Relaxed structures from a DFT study of these cases:
- cleavage on the (211) plane of BaF2 (Fm-3m); fluorite-type structure
- the (211) surface of BaF2 (Fm-3m); fluorite-type structure, cut between atomic planes 1.26 Å apart, with Ba and F outermost on both sides

They can include metastable forms, forms that only their symmetry keeps from distorting, and reference structures, such as a clean host or a free molecule. Many lattices were held, and may come from another functional. Learned potentials proposed many of the starting structures, and made any amorphous part.

A slab (13 Ba and 26 F atoms), relaxed in r2SCAN with the first 9 atoms held:
39
Lattice="4.3801 0 0 0 10.7291 0 0 0 27.7" pbc="T T F"
Ba 0 0 12.572
F 0 2.682 12.572
F 0 8.047 12.572
F 2.19 4.47 13.837
Ba 2.19 7.153 13.837
F 2.19 9.835 13.837
F 0 0.894 15.101
Ba 0 3.576 15.101
F 0 6.259 15.101
F 2.19 4.531 6.309
F 2.19 9.5 6.35
Ba 2.19 7.121 6.458
F 0 6.356 7.445
Ba 0 3.555 7.537
F 0 1.058 7.707
Ba 2.19 10.728 8.642
F 2.19 2.753 8.782
F 2.19 7.919 8.838
F 0 4.485 9.991
F 0 9.78 10.035
Ba 0 7.157 10.126
F 2.19 0.886 11.294
Ba 2.19 3.541 11.301
F 2.19 6.232 11.343
F 2.19 8.074 16.331
Ba 2.19 0.035 16.372
F 2.19 2.691 16.38
Ba 0 7.148 17.548
F 0 4.525 17.639
F 0 9.821 17.682
F 2.19 6.386 18.835
F 2.19 0.824 18.892
Ba 2.19 3.578 19.031
F 0 2.519 19.966
Ba 0 0.021 20.136
F 0 7.95 20.228
Ba 2.19 7.184 21.215
F 2.19 4.806 21.323
F 2.19 9.775 21.364

A slab (13 Ba and 26 F atoms), relaxed in r2SCAN with the first 9 atoms held:
39
Lattice="4.3801 0 0 0 10.7291 0 0 0 27.7" pbc="T T F"
Ba 0 0 12.572
F 0 2.682 12.572
F 0 8.047 12.572
F 2.19 4.47 13.837
Ba 2.19 7.153 13.837
F 2.19 9.835 13.837
F 0 0.894 15.101
Ba 0 3.576 15.101
F 0 6.259 15.101
F 0 7.729 5.234
Ba 2.19 6.952 6.179
F 2.19 4.377 6.338
Ba 0 3.525 7.542
F 0 6.128 7.62
F 0 0.899 7.662
F 2.19 8.114 8.592
Ba 2.19 0.041 8.807
F 2.19 2.675 8.833
Ba 0 7.162 9.993
F 0 4.448 10.052
F 0 9.82 10.067
F 2.19 0.884 11.293
Ba 2.19 3.592 11.313
F 2.19 6.295 11.264
F 2.19 2.69 16.379
F 2.19 8.012 16.409
Ba 2.19 10.712 16.361
F 0 4.488 17.606
F 0 9.858 17.623
Ba 0 7.145 17.681
F 2.19 0.901 18.841
Ba 2.19 3.536 18.865
F 2.19 6.195 19.087
F 0 2.678 20.012
Ba 0 0.053 20.134
F 0 8.181 20.057
F 2.19 9.935 21.343
Ba 2.19 7.362 21.502
F 0 6.609 22.465
